CsAg2F3 (Immm)

This crystal was derived from RbAg2Cl3 (Immm; itself a constructed crystal) by replacing Rb by Cs, then replacing Cl by F.

How was it computed?
We optimised the atoms and lattice with plane-wave HSE06 in our DFT code, keeping the symmetry. For comparison we relaxed it with r2SCAN (our DFT code), r2SCAN+D3(BJ)-ATM+SOC (our DFT code) and the machine-learned potential SevenNet-0+D3(BJ).

Computing times, on virtual CPUs of a shared AMD EPYC server
Method | k-points | One run
HSE06 (our DFT code) | 7×7×7 | 51 s on 4 CPUs
r2SCAN (our DFT code) | 7×7×7 | 44 s on 1 CPU
r2SCAN+D3(BJ)-ATM+SOC (our DFT code) | 7×7×7 | 70 s on 1 CPU
MS1 (VASP) | 7×7×7 | not given
SevenNet-0+D3(BJ) | n/a | under 1 s on 1 CPU
One run is the wall time to compute the 6-atom cell from scratch, at fixed geometry with those k-points, plus any analysis of its bands, orbitals and charges, which differs between methods.

What does the calculation predict?
Property | HSE06 | r2SCAN | r2SCAN+D3(BJ)-ATM+SOC | SevenNet-0+D3(BJ)
Band gap (eV) | 2.41 | 0.95 | 0.90 | n/a
Formation energy (eV/atom) | −1.626 | −1.721 | −1.719 | −1.519
Volume per atom (Å³) | 19.94 | 19.02 | 18.74 | 19.41
Harmonic-mean electron mass (m_e) | n/a | 0.466 | 0.464 | n/a
Harmonic-mean hole mass (m_e) | n/a | n/a | 2.06 | n/a
Highest TO phonon at Γ (cm⁻¹) | 290 | 308 | n/a | 278

In HSE06 the gap is indirect.

What is known of its stability?
At 0 K, HSE06 finds no imaginary vibration at the zone centre, though PBEsol in our DFT code finds almost no stiffness against one strain.

Where are the atoms?
Orthorhombic, Immm (No. 71), with a = 3.935 Å, b = 4.861 Å, c = 12.507 Å
F 2c (0, 0, 1/2), 4j (1/2, 0, 0.1953)
Cs 2a (0, 0, 0)
Ag 4i (0, 0, 0.3132)

Cs has 8 F at 3.13 to 3.14 Å; Ag has 5 F at 2.34 to 2.46 Å.